Relaxed point defects in CaYCuAs2 (P63mc)

Each is one defect in a periodic cell, named by the atoms that it adds and removes. Nearby atoms may have rearranged, and its site needn't be the most stable one. Unless it was free, the lattice is the bulk crystal's, which may come from another functional.

One As vacancy (As27Ca14Cu14Y14, charge +1), loosely relaxed in r2SCAN:
69
Lattice="8.3284 7.2126 0 -2.0821 10.8189 0 0 0 14.5955" pbc="T T T"
Ca 0.002 2.372 0.011
Ca 6.272 6.025 0.009
Ca -0.026 9.627 0.007
Cu 2.103 3.606 2.129
As -0.001 4.805 2.103
As 4.164 4.821 2.101
Cu -0.01 7.197 2.138
Cu 4.158 7.223 2.119
As 2.062 8.417 2.099
As 6.239 8.418 2.094
Cu 2.086 10.818 2.115
Cu 6.241 10.814 2.124
As -0.005 12.028 2.106
As 4.157 12.024 2.082
Cu 4.172 14.413 2.106
As 6.238 15.633 2.111
Cu -2.082 10.816 2.382
Y -0.001 2.452 4.011
Y 6.2 5.987 4.01
Y 0.039 9.605 4.011
Y 2.084 6.018 4.075
Y 4.177 9.618 4.065
Y 2.083 13.215 4.055
Y 6.239 13.233 4.059
As 2.062 3.573 5.594
As -0.011 7.244 5.595
As 4.2 7.202 5.599
As 2.049 10.823 5.596
As 6.263 10.786 5.598
As 4.182 14.446 5.601
Ca 0.003 4.809 7.312
Ca 4.161 4.802 7.315
Ca 2.081 8.413 7.314
Ca 6.228 8.422 7.338
Ca 0.032 12.037 7.344
Ca 4.164 12.016 7.312
Ca 6.25 15.588 7.343
As 0.007 2.389 9.352
As 2.091 6.003 9.387
As 6.259 6.006 9.355
Cu 4.166 7.208 9.442
Cu 8.325 7.216 9.365
As 0.001 9.613 9.36
As 4.174 9.606 9.38
Cu 6.249 10.819 9.441
As 2.086 13.214 9.38
As 6.252 13.215 9.381
Cu 2.073 3.611 9.457
Cu 0 7.218 9.456
Cu 2.08 10.816 9.457
Cu 4.157 14.429 9.456
Y -0.009 4.815 11.365
Y 4.152 4.806 11.366
Y 2.088 8.409 11.363
Y 6.246 8.41 11.359
Y -0.011 12.019 11.357
Y 4.162 12.02 11.364
Y 6.241 15.636 11.356
As 2.073 3.601 12.89
As 0 7.22 12.886
As 4.168 7.208 12.899
As -2.082 10.817 12.881
As 2.074 10.814 12.886
As 6.254 10.81 12.893
As 4.166 14.433 12.888
Ca 2.077 6.009 14.593
Ca 4.162 9.62 14.59
Ca 2.082 13.222 14.587
Ca 6.249 13.221 14.587

One As vacancy (As27Ca14Cu14Y14, charge +2, atomic moments summing to 0.3 μB), relaxed in r2SCAN:
69
Lattice="8.3284 7.2126 0 -2.0821 10.8189 0 0 0 14.5955" pbc="T T T"
Cu 2.101 3.605 2.105
As -0.004 4.812 2.095
As 4.158 4.817 2.099
Cu -0.006 7.194 2.107
Cu 4.163 7.224 2.093
As 2.073 8.415 2.098
As 6.253 8.412 2.136
Cu 2.092 10.822 2.093
Cu 6.235 10.815 2.1
As -0.013 12.022 2.135
As 4.157 12.023 2.081
Cu 4.172 14.409 2.092
As 6.24 15.642 2.142
Cu -2.075 10.815 2.242
Y -0.003 2.521 3.967
Y 6.147 5.952 3.967
Y 0.097 9.571 3.964
Y 2.087 6.016 4.078
Y 4.181 9.615 4.069
Y 2.077 13.212 4.064
Y 6.24 13.239 4.065
As 2.051 3.568 5.596
As 4.213 7.198 5.603
As -0.013 7.257 5.594
As 2.04 10.816 5.599
As 6.268 10.781 5.6
As 4.183 14.458 5.6
Ca 0.001 4.806 7.324
Ca 4.163 4.803 7.328
Ca 2.081 8.413 7.327
Ca 4.162 12.016 7.324
Ca 6.178 8.453 7.389
Ca 0.08 12.062 7.39
Ca 6.248 15.535 7.387
As 0.007 2.385 9.346
As 6.261 6.008 9.348
As -0.005 9.615 9.35
As 2.088 6.003 9.395
Cu 8.323 7.215 9.39
As 4.168 9.61 9.391
As 2.09 13.218 9.396
As 6.252 13.212 9.392
Cu 2.072 3.611 9.466
Cu 0.001 7.218 9.465
Cu 4.162 7.209 9.46
Cu 2.076 10.817 9.478
Cu 6.247 10.819 9.466
Cu 4.159 14.431 9.47
Y -0.005 4.817 11.364
Y 4.15 4.806 11.366
Y 2.086 8.407 11.365
Y 6.243 8.411 11.365
Y -0.011 12.02 11.363
Y 4.162 12.022 11.366
Y 6.241 15.633 11.363
As 2.076 3.601 12.896
As -0.002 7.217 12.892
As 4.169 7.209 12.901
As -2.082 10.818 12.888
As 2.075 10.815 12.888
As 6.252 10.812 12.892
As 4.165 14.432 12.891
Ca 0.001 2.389 14.587
Ca 2.079 6.009 14.583
Ca 6.26 6.015 14.587
Ca -0.011 9.621 14.583
Ca 4.161 9.624 14.583
Ca 2.089 13.22 14.582
Ca 6.244 13.216 14.581

One Y vacancy (As28Ca14Cu14Y13, charge -3), loosely relaxed in r2SCAN:
69
Lattice="8.3284 7.2126 0 -2.0821 10.8189 0 0 0 14.5955" pbc="T T T"
Ca 2.061 5.957 0.061
Ca 6.278 6.05 0.075
Ca 4.216 9.62 0.06
Ca -0.04 9.668 0.062
Ca 2.029 13.233 0.073
Ca 6.261 13.183 0.065
Ca 0.002 2.398 0.175
As 0.002 4.857 2.027
As 6.196 8.401 2.031
As 0.036 11.997 2.006
As 4.114 4.78 2.098
Cu -0.015 7.236 2.105
Cu 4.154 7.178 2.128
As 2.076 8.426 2.077
Cu 2.118 10.824 2.122
As 4.208 12.019 2.097
As 6.228 15.691 2.097
Cu 4.169 14.426 2.165
Cu 6.373 10.753 2.527
Cu 0 0.175 2.642
Cu 1.948 3.509 2.609
Y 0.018 9.611 4.048
Y 2.076 6.012 4.054
Y 6.224 6.009 4.052
Y 4.177 9.613 4.055
Y 2.101 13.205 4.055
Y 6.266 13.233 4.053
As 2.112 3.612 5.464
As 6.217 10.841 5.495
As 6.241 18.012 5.453
As 0.016 7.207 5.619
As 4.162 7.224 5.619
As 2.071 10.803 5.615
As 4.168 14.424 5.61
Ca -0.071 12.053 7.148
Ca 0.004 4.725 7.157
Ca 4.136 4.791 7.245
Ca 6.315 8.455 7.153
Ca 4.185 12.005 7.248
Ca 6.248 15.66 7.24
Ca 2.084 8.412 7.291
As 0.01 2.393 9.349
Cu -0.001 0.003 9.398
Cu 2.079 3.603 9.393
As 2.09 5.994 9.374
As 6.259 6.002 9.369
Cu -0.003 7.21 9.39
Cu 4.169 7.21 9.384
As 0.006 9.609 9.365
As 4.178 9.604 9.378
Cu 2.078 10.823 9.394
Cu 6.249 10.818 9.386
As 2.088 13.213 9.373
As 6.256 13.212 9.377
Cu 4.162 14.427 9.395
Y 6.231 8.413 11.348
Y 0.002 12.018 11.35
Y -0.005 4.819 11.35
Y 4.159 4.807 11.357
Y 2.079 8.416 11.358
Y 4.165 12.026 11.356
Y 6.236 15.627 11.358
As 2.069 3.595 12.871
As -0.003 7.223 12.887
As 4.16 7.201 12.888
As 8.321 7.226 12.866
As 2.093 10.816 12.885
As 6.262 10.81 12.873
As 4.161 14.425 12.912

One Y vacancy (As28Ca14Cu14Y13, charge -1), loosely relaxed in r2SCAN:
69
Lattice="8.3284 7.2126 0 -2.0821 10.8189 0 0 0 14.5955" pbc="T T T"
Ca 2.055 5.938 0.019
Ca 6.292 6.055 0.023
Ca 4.235 9.625 0.016
Ca 2.04 13.229 0.01
Ca 6.267 13.158 0.021
Ca 0.003 2.401 0.129
As 0.002 4.86 2.033
As 6.2 8.385 2.04
As 0.051 11.989 2.045
As 4.095 4.769 2.099
Cu 4.145 7.196 2.081
Cu -0.048 7.252 2.068
As 2.068 8.417 2.085
Cu 2.118 10.845 2.081
As 4.237 12.004 2.102
Cu 4.136 14.44 2.099
As 6.222 15.694 2.096
Cu 0.003 0.29 2.786
Cu 1.865 3.468 2.786
Cu 6.444 10.713 2.755
Y 6.176 6.009 4.066
Y 2.047 6.06 4.068
Y 0.043 9.619 4.074
Y 4.134 9.608 4.077
Y 2.125 13.188 4.083
Y 6.242 13.28 4.067
As -0.002 0.02 5.39
As 2.082 3.594 5.403
As 6.239 10.827 5.419
As -0.002 7.221 5.628
As 4.146 7.215 5.623
As 2.073 10.804 5.64
As 4.171 14.445 5.622
Ca -0.001 4.721 7.168
Ca 6.314 8.453 7.174
Ca -0.06 12.047 7.192
Ca 4.121 4.777 7.261
Ca 2.079 8.404 7.324
Ca 4.215 11.995 7.255
Ca 6.249 15.686 7.262
As 0.011 2.393 9.325
Cu -0.001 0.005 9.438
Cu 2.08 3.597 9.422
As 2.089 5.99 9.357
As 6.259 6.003 9.359
Cu -0.002 7.208 9.393
Cu 4.17 7.203 9.382
As 0.006 9.613 9.354
As 4.184 9.602 9.36
Cu 2.086 10.82 9.387
Cu 6.255 10.814 9.408
As 2.091 13.213 9.357
As 6.258 13.209 9.355
Cu 4.167 14.425 9.386
Y 0.002 4.816 11.334
Y 4.17 4.803 11.348
Y 2.088 8.407 11.345
Y 6.231 8.405 11.337
Y 0.017 12.012 11.338
Y 4.171 12.024 11.343
Y 6.241 15.618 11.346
As 0.004 0.015 12.852
As 2.071 3.587 12.856
As 0.003 7.219 12.877
As 4.16 7.199 12.889
As 2.1 10.806 12.881
As 6.274 10.801 12.856
As 4.169 14.423 12.906
Ca -0.032 9.659 14.593

One Y vacancy (As28Ca14Cu14Y13, charge -2, atomic moments summing to 0.7 μB), relaxed in r2SCAN:
69
Lattice="8.3284 7.2126 0 -2.0821 10.8189 0 0 0 14.5955" pbc="T T T"
Ca 2.057 5.945 0.043
Ca 4.232 9.623 0.04
Ca -0.037 9.663 0.031
Ca 2.033 13.233 0.042
Ca 6.266 13.165 0.047
Ca 6.288 6.055 0.053
Ca 0.002 2.4 0.158
As 0.005 4.859 2.032
As 6.198 8.389 2.038
As 0.045 11.989 2.029
As 4.102 4.771 2.097
Cu -0.034 7.246 2.086
Cu 4.147 7.186 2.095
As 2.072 8.423 2.083
Cu 2.119 10.837 2.095
As 4.227 12.01 2.101
Cu 4.152 14.435 2.113
As 6.226 15.697 2.095
Cu 0 0.243 2.745
Cu 1.89 3.477 2.739
Cu 6.414 10.73 2.661
Y 2.062 6.043 4.062
Y 6.193 6.003 4.06
Y 0.033 9.614 4.065
Y 4.153 9.607 4.068
Y 2.121 13.197 4.07
Y 6.25 13.263 4.058
As 2.092 3.602 5.416
As 8.32 7.214 5.409
As 6.232 10.835 5.44
As 0.005 7.211 5.623
As 4.158 7.221 5.623
As 2.074 10.806 5.63
As 4.17 14.434 5.618
Ca 0 4.72 7.155
Ca 4.121 4.78 7.247
Ca 6.318 8.459 7.157
Ca 4.208 11.998 7.247
Ca -0.071 12.053 7.164
Ca 6.248 15.681 7.246
Ca 2.08 8.407 7.306
As 0.011 2.393 9.329
Cu -0.001 0.006 9.434
Cu 2.079 3.599 9.421
As 2.09 5.991 9.361
As 6.26 6.002 9.363
Cu -0.002 7.209 9.39
Cu 4.169 7.207 9.382
As 0.006 9.611 9.356
As 4.181 9.603 9.363
Cu 2.082 10.822 9.387
Cu 6.253 10.816 9.405
As 2.09 13.212 9.363
As 6.258 13.21 9.362
Cu 4.165 14.426 9.384
Y -0.002 4.819 11.337
Y 4.167 4.804 11.349
Y 6.228 8.411 11.339
Y 0.011 12.015 11.342
Y 4.168 12.026 11.348
Y 6.239 15.62 11.349
Y 2.084 8.412 11.35
As 2.069 3.593 12.863
As -0.002 7.218 12.884
As 4.162 7.197 12.89
As 8.324 7.227 12.858
As 2.097 10.812 12.886
As 6.272 10.807 12.863
As 4.168 14.426 12.913

One interstitial As atom (As29Ca14Cu14Y14, charge +1), loosely relaxed in r2SCAN:
71
Lattice="8.3284 7.2126 0 -2.0821 10.8189 0 0 0 14.5955" pbc="T T T"
Ca 2.085 6.049 0
Ca 6.28 13.203 0.001
Cu 2.057 3.623 1.982
As 4.16 4.842 2.04
Cu 2.085 10.77 1.967
As -0.041 12.005 1.991
As 4.195 11.999 1.991
Cu 4.201 14.428 1.98
As -0.007 4.814 2.102
Cu 0.001 7.21 2.135
As 2.071 8.408 2.107
As 6.241 8.411 2.083
Cu 6.268 10.798 2.114
As 6.243 15.623 2.098
Cu 6.23 18.011 2.132
Cu 4.166 7.219 2.152
Y 2.074 13.194 3.598
Y 0.006 2.376 4.029
Y 6.233 5.998 4.043
Y -0.025 9.613 4.042
Y 4.202 9.628 4.04
Y 6.272 13.179 4.042
Y 2.082 6.037 4.052
As 1.985 3.636 5.62
As 0.005 7.241 5.609
As 4.173 7.223 5.592
As 8.298 7.203 5.583
As 2.085 10.769 5.555
As 6.267 10.814 5.601
As 4.262 14.426 5.622
As 2.089 13.269 6.152
Ca 2.09 8.393 7.346
Ca 6.251 8.411 7.33
Ca -0.04 4.838 7.37
Ca -0.159 11.945 7.436
Ca 4.32 11.931 7.45
Ca 6.286 15.652 7.368
Ca 4.169 4.998 7.47
As 0.005 2.404 9.42
As 2.085 6.008 9.427
As 6.262 6.005 9.421
As 0.016 9.614 9.419
As 4.166 9.61 9.421
As 6.26 13.226 9.424
Cu 2.086 3.608 9.469
Cu 0.005 7.222 9.489
Cu 2.082 10.83 9.469
Cu 4.159 14.427 9.467
Cu 4.162 7.221 9.568
Cu 8.327 7.217 9.573
Cu 6.247 10.821 9.569
As 2.092 13.215 9.63
Y 0.017 4.813 11.396
Y 4.164 4.777 11.418
Y 2.072 8.433 11.393
Y 6.242 8.418 11.389
Y 0.026 12.042 11.417
Y 4.135 12.035 11.427
Y 6.233 15.612 11.393
As 0.002 7.214 12.902
As 4.166 7.213 12.886
As 6.256 10.816 12.886
As 6.246 18.026 12.877
As 2.068 3.62 12.957
As 2.077 10.793 12.962
As 4.185 14.436 12.96
Ca -0.023 2.382 14.583
Ca 6.252 6.039 14.59
Ca -0.036 9.594 14.593
Ca 4.193 9.595 14.588
Ca 2.083 13.215 14.571

One interstitial As atom (As29Ca14Cu14Y14, charge +3), loosely relaxed in r2SCAN:
71
Lattice="8.3284 7.2126 0 -2.0821 10.8189 0 0 0 14.5955" pbc="T T T"
Cu 2.059 3.619 1.946
Cu 4.201 14.435 1.934
As 4.159 4.843 2.043
Cu 2.089 10.782 1.954
As -0.03 12.006 2.047
As 4.191 12.012 2.04
As 0.006 4.813 2.121
Cu 0.004 7.214 2.096
Cu 4.162 7.229 2.054
As 2.074 8.423 2.129
As 6.242 8.414 2.081
Cu 6.278 10.802 2.067
As 6.239 15.626 2.123
Cu 6.233 18.011 2.055
Y 2.089 13.227 3.556
Y 0.001 2.335 4.005
Y 6.202 6.046 4.008
Y 2.097 6.074 4.019
Y -0.065 9.593 4.026
Y 4.237 9.633 4.003
Y 6.301 13.17 4.013
As 2.093 10.896 5.549
As 2.134 3.569 5.579
As -0.005 7.206 5.61
As 4.136 7.277 5.585
As 6.334 10.81 5.578
As 4.096 14.372 5.563
As 6.198 17.966 5.584
As 2.079 13.21 6.411
Ca 0.015 4.813 7.397
Ca 2.067 8.421 7.388
Ca 6.247 8.409 7.356
Ca 6.245 15.608 7.393
Ca 4.16 5.073 7.474
Ca -0.246 11.893 7.474
Ca 4.413 11.882 7.473
As 0.005 2.402 9.43
As 2.085 6.01 9.433
As 6.252 6.002 9.424
As 0.005 9.609 9.422
As 4.165 9.613 9.427
As 6.265 13.222 9.42
Cu 2.091 3.605 9.486
Cu 0.003 7.22 9.504
Cu 2.077 10.833 9.48
Cu 4.158 14.423 9.481
Cu 4.159 7.231 9.597
Cu 8.311 7.208 9.605
Cu 6.255 10.818 9.6
As 2.095 13.217 9.624
Y 0.023 4.817 11.405
Y 4.167 4.79 11.426
Y 2.064 8.439 11.401
Y 6.24 8.419 11.405
Y 0.018 12.035 11.424
Y 4.142 12.032 11.43
Y 6.233 15.606 11.401
As 0.002 7.218 12.908
As 4.157 7.218 12.895
As -2.078 10.811 12.885
As 6.257 10.824 12.894
As 2.073 3.62 12.957
As 2.076 10.801 12.962
As 4.185 14.432 12.964
Ca 2.083 13.22 14.533
Ca -0.018 2.39 14.559
Ca 2.076 6.047 14.574
Ca 6.249 6.04 14.56
Ca -0.025 9.594 14.577
Ca 4.189 9.61 14.564
Ca 6.288 13.211 14.577

One interstitial As atom (As29Ca14Cu14Y14, charge -1), loosely relaxed in r2SCAN:
71
Lattice="8.3284 7.2126 0 -2.0821 10.8189 0 0 0 14.5955" pbc="T T T"
Ca -0.002 9.645 -0.001
Ca 4.098 9.648 0.033
Ca 2.046 13.216 0
Cu 2.013 3.645 2.044
As -0.072 4.846 1.989
As 4.088 4.867 1.997
Cu 8.26 7.261 2.011
As 2.001 8.444 2.02
As -0.077 12.068 2.038
As 4.095 12.056 2.028
As 6.164 15.672 1.99
Cu -0.069 7.233 2.068
As 6.166 8.465 2.06
Cu 6.187 10.845 2.105
Cu 4.101 14.47 2.071
Cu 4.086 7.256 2.153
Cu 2.012 10.843 2.4
Y 6.155 13.234 3.934
Y 2.022 13.41 3.947
Y -0.016 2.432 4.021
Y 1.985 6.018 3.991
Y 6.195 6.109 3.988
Y -0.206 9.584 3.957
Y 4.129 9.635 4.141
As 1.846 10.936 5.171
As 4.068 7.128 5.489
As -0.177 7.188 5.487
As 6.29 10.908 5.49
As 4.129 14.571 5.461
As 2.046 3.65 5.589
As 8.234 7.272 5.594
As 3.199 10.173 7.098
Ca 0.043 11.993 7.236
Ca -0.051 4.786 7.29
Ca 4.156 4.817 7.284
Ca 1.781 7.974 7.304
Ca 6.052 8.527 7.256
Ca 4.424 12.48 7.287
Ca 6.201 15.697 7.292
Cu 2.105 10.808 9.165
As -0.004 2.404 9.355
Cu 2.074 3.583 9.39
As 2.066 5.972 9.432
As 6.226 6.031 9.371
Cu 8.294 7.239 9.375
As -0.022 9.619 9.379
As 2.095 13.235 9.397
As 6.263 13.247 9.423
Cu 4.134 7.204 9.476
Cu 6.25 10.845 9.495
Cu -0.023 7.226 9.645
Cu 4.155 14.472 9.576
As 4.233 9.581 9.661
Y 2.092 8.486 11.349
Y 0.012 12.008 11.304
Y -0.013 4.782 11.368
Y 4.103 4.823 11.366
Y 6.248 8.411 11.395
Y 4.107 12.002 11.352
Y 6.209 15.701 11.369
As -0.024 7.239 12.828
As -0.006 0.028 12.917
As 2.061 3.598 12.893
As 4.134 7.226 12.903
As 2.045 10.844 12.912
As 6.216 10.834 12.904
As 4.127 14.449 12.854
Ca 6.204 13.246 14.542
Ca -0.046 2.444 14.578
Ca 2.038 6.048 14.559
Ca 6.186 6.041 14.571

One interstitial As atom (As29Ca14Cu14Y14, charge +2, atomic moments summing to 0.6 μB), relaxed in r2SCAN:
71
Lattice="8.3284 7.2126 0 -2.0821 10.8189 0 0 0 14.5955" pbc="T T T"
Cu 2.059 3.621 1.966
As 4.159 4.844 2.047
Cu 2.087 10.778 1.964
As -0.035 12.007 2.023
As 4.193 12.006 2.019
Cu 4.2 14.432 1.964
As 0 4.814 2.111
Cu 0.002 7.213 2.107
Cu 4.164 7.226 2.095
As 2.072 8.417 2.117
As 6.242 8.414 2.083
Cu 6.273 10.801 2.092
As 6.241 15.625 2.111
Cu 6.231 18.012 2.091
Y 2.082 13.21 3.586
Y 0.001 2.354 4.014
Y 6.218 6.028 4.023
Y 2.091 6.06 4.031
Y -0.045 9.601 4.03
Y 4.219 9.628 4.019
Y 6.288 13.175 4.024
As 2.055 3.608 5.596
As 0 7.223 5.608
As 4.153 7.248 5.588
As 2.086 10.817 5.554
As 6.302 10.81 5.59
As 4.184 14.407 5.588
As 6.211 17.995 5.584
As 2.085 13.234 6.261
Ca 6.248 8.408 7.347
Ca -0.013 4.827 7.388
Ca 2.079 8.401 7.373
Ca 6.266 15.629 7.384
Ca 4.164 5.032 7.475
Ca -0.198 11.921 7.46
Ca 4.364 11.907 7.466
As 0.004 2.404 9.422
As 2.085 6.008 9.431
As 6.257 6.004 9.422
As 0.012 9.611 9.42
As 4.165 9.61 9.424
As 6.262 13.225 9.422
Cu 2.089 3.606 9.475
Cu 0.004 7.221 9.498
Cu 2.079 10.831 9.473
Cu 4.157 14.425 9.474
Cu 4.16 7.224 9.586
Cu 8.32 7.213 9.591
Cu 6.249 10.821 9.59
As 2.093 13.216 9.628
Y 0.021 4.814 11.395
Y 4.166 4.782 11.421
Y 2.068 8.436 11.393
Y 6.24 8.418 11.39
Y 0.024 12.039 11.416
Y 4.135 12.035 11.425
Y 6.233 15.609 11.392
As 0.001 7.215 12.905
As 4.163 7.217 12.891
As -2.082 10.813 12.878
As 6.256 10.821 12.887
As 2.067 3.62 12.959
As 2.078 10.795 12.963
As 4.188 14.435 12.963
Ca -0.02 2.386 14.574
Ca 2.081 6.048 14.587
Ca 6.251 6.038 14.578
Ca -0.031 9.596 14.587
Ca 4.191 9.604 14.579
Ca 2.084 13.219 14.558
Ca 6.282 13.207 14.59

One interstitial Ca atom (As28Ca15Cu14Y14, charge +2), loosely relaxed in r2SCAN:
71
Lattice="8.3284 7.2126 0 -2.0821 10.8189 0 0 0 14.5955" pbc="T T T"
Ca 2.075 5.963 0.039
Ca 6.25 6.033 0.034
Ca 4.111 9.613 0.041
Ca 6.228 13.213 0.03
Ca -0.437 2.631 0.089
Ca -0.013 9.119 0.089
Ca 2.476 13.457 0.084
Cu 0.004 0.007 2.082
Cu 2.072 3.577 2.101
As -0.026 4.799 2.111
As 4.148 4.812 2.113
As 2.061 8.401 2.121
As 6.212 8.412 2.112
Cu 2.048 10.813 2.1
As 4.136 12.025 2.12
As 6.23 15.63 2.115
Cu 4.15 7.2 2.168
Cu -0.007 7.173 2.367
Cu 6.208 10.812 2.361
As -0.023 12.023 2.395
Cu 4.173 14.432 2.352
Y -0.003 2.393 4.138
Y 2.105 5.963 4.096
Y 6.25 6.047 4.096
Y -0.015 9.62 4.129
Y 4.104 9.596 4.1
Y 2.06 13.21 4.135
Y 6.233 13.211 4.111
As -0.003 7.192 5.574
As 4.147 7.2 5.606
As 6.216 10.8 5.585
As 4.155 14.43 5.581
As 2.064 3.603 5.663
As 8.307 7.198 5.657
As 2.069 10.798 5.657
Ca -0.041 4.811 7.298
Ca 4.173 4.814 7.303
Ca 2.066 8.37 7.304
Ca 6.2 8.411 7.304
Ca -0.016 12.009 7.294
Ca 4.163 12.024 7.296
Ca 6.234 15.59 7.299
Cu 2.06 3.609 9.325
Cu 8.296 7.201 9.332
Cu 2.072 10.805 9.328
As -0.029 2.387 9.375
As 2.075 5.987 9.396
As 6.234 6.002 9.39
Cu -0.016 7.187 9.437
Cu 4.14 7.202 9.398
As -0.002 9.585 9.375
As 4.145 9.594 9.392
Cu 6.205 10.811 9.416
As 2.078 13.22 9.372
As 6.233 13.204 9.357
Cu 4.154 14.433 9.429
Y -0.02 12.012 11.099
Y -0.031 4.742 11.3
Y 4.143 4.826 11.342
Y 2.079 8.387 11.338
Y 6.196 8.39 11.341
Y 4.101 12.039 11.303
Y 6.27 15.641 11.3
As -0.002 7.094 12.812
As 6.125 10.843 12.814
As 4.23 14.476 12.809
As -0.001 0.007 12.915
As 2.069 3.571 12.921
As 4.139 7.204 12.92
As 2.042 10.81 12.917
Ca -0.018 12.003 14.273

One interstitial Y atom (As28Ca14Cu14Y15, charge +3), loosely relaxed in r2SCAN:
71
Lattice="8.3284 7.2126 0 -2.0821 10.8189 0 0 0 14.5955" pbc="T T T"
Cu 2.07 3.611 2.002
As 6.242 8.42 2.044
Cu 2.089 10.798 2.021
Cu 4.184 14.429 2.015
As 0.005 4.816 2.089
As 4.149 4.835 2.068
Cu 0.007 7.21 2.086
Cu 4.161 7.23 2.105
As 2.072 8.425 2.095
Cu 6.273 10.814 2.097
As -0.017 12.006 2.064
As 4.181 12.025 2.068
As 6.241 15.62 2.091
Cu 6.237 18.008 2.112
Y 2.079 13.229 3.695
Y 0.038 2.36 3.983
Y 2.069 6.048 4.025
Y 6.195 6.005 3.981
Y -0.015 9.581 4.026
Y 4.198 9.672 3.988
Y 6.296 13.222 4.027
As 8.236 7.135 5.492
As 4.148 7.328 5.498
As 6.373 10.778 5.502
As 2.124 3.583 5.626
As 0.006 7.21 5.609
As 2.072 10.854 5.622
As 4.139 14.392 5.62
Y 2.089 13.218 6.884
Ca 0.031 4.811 7.34
Ca 2.066 8.433 7.333
Ca 6.248 8.41 7.322
Ca 6.24 15.592 7.333
Ca 4.158 5.351 7.409
Ca -0.474 11.743 7.407
Ca 4.649 11.745 7.418
Cu 2.098 3.602 9.347
Cu 2.076 10.837 9.341
Cu 4.149 14.416 9.347
As 0.008 2.397 9.417
As 2.082 6.014 9.42
As 6.248 6.002 9.411
As 0 9.603 9.412
As 4.171 9.612 9.41
As 6.268 13.22 9.408
Cu 0 7.218 9.474
As 2.091 13.214 9.604
Cu 4.152 7.245 9.673
Cu 8.299 7.197 9.667
Cu 6.271 10.816 9.687
Y 0.056 4.824 11.39
Y 4.161 4.801 11.42
Y 6.242 8.415 11.404
Y 2.041 8.458 11.386
Y 0.003 12.026 11.419
Y 4.152 12.024 11.426
Y 6.224 15.577 11.384
As 2.08 3.609 12.942
As 0 7.214 12.898
As 4.15 7.222 12.861
As 2.079 10.812 12.939
As 6.268 10.827 12.862
As 4.17 14.426 12.937
As 6.246 18.014 12.858
Ca -0.018 2.385 14.573
Ca 2.079 6.044 14.582
Ca 6.246 6.034 14.572
Ca -0.026 9.599 14.584
Ca 4.187 9.608 14.572
Ca 2.086 13.221 14.564
Ca 6.277 13.214 14.584

One interstitial Y atom (As28Ca14Cu14Y15, charge +2, atomic moments summing to 0.5 μB), loosely relaxed in r2SCAN:
71
Lattice="8.3284 7.2126 0 -2.0821 10.8189 0 0 0 14.5955" pbc="T T T"
Ca -0.022 9.599 0
Cu 2.067 3.612 2.033
As 6.24 8.419 2.043
Cu 2.088 10.801 2.045
Cu 4.188 14.43 2.039
As 0 4.816 2.083
As 4.149 4.833 2.065
Cu 0.006 7.211 2.097
Cu 4.159 7.229 2.121
As 2.071 8.422 2.085
Cu 6.272 10.816 2.102
As -0.018 12.007 2.055
As 4.181 12.021 2.053
As 6.244 15.623 2.086
Cu 6.238 18.012 2.128
Y 2.081 13.24 3.704
Y 0.043 2.364 3.99
Y 2.071 6.037 4.025
Y 6.197 5.998 3.98
Y -0.009 9.586 4.023
Y 4.192 9.673 3.986
Y 6.281 13.223 4.027
As 8.238 7.139 5.501
As 4.154 7.333 5.507
As 6.357 10.784 5.508
As 2.118 3.576 5.635
As 0.015 7.218 5.61
As 2.07 10.854 5.63
As 4.146 14.395 5.631
Y 2.089 13.219 6.892
Ca 0.025 4.806 7.321
Ca 2.068 8.438 7.32
Ca 6.254 8.412 7.306
Ca 6.242 15.586 7.321
Ca 4.159 5.338 7.393
Ca -0.446 11.734 7.398
Ca 4.617 11.739 7.408
Cu 2.1 3.604 9.331
Cu 2.076 10.847 9.312
Cu 4.146 14.418 9.332
As 0.012 2.395 9.413
As 2.084 6.015 9.419
As 6.246 6.003 9.414
As 0.002 9.601 9.417
As 4.17 9.613 9.415
As 6.266 13.217 9.404
Cu 0 7.215 9.462
As 2.09 13.219 9.618
Cu 4.152 7.245 9.655
Cu 8.3 7.196 9.658
Cu 6.272 10.814 9.675
Y 0.059 4.821 11.385
Y 4.16 4.806 11.417
Y 6.241 8.415 11.4
Y 2.045 8.466 11.38
Y 0.009 12.025 11.411
Y 4.147 12.026 11.416
Y 6.222 15.575 11.377
As 2.087 3.603 12.94
As -0.001 7.217 12.894
As 4.153 7.221 12.865
As 2.079 10.816 12.943
As 6.262 10.826 12.857
As 4.164 14.426 12.938
As 6.247 18.011 12.856
Ca -0.018 2.385 14.582
Ca 2.078 6.039 14.591
Ca 6.25 6.035 14.585
Ca 4.184 9.604 14.585
Ca 2.086 13.216 14.582
Ca 6.276 13.214 14.591
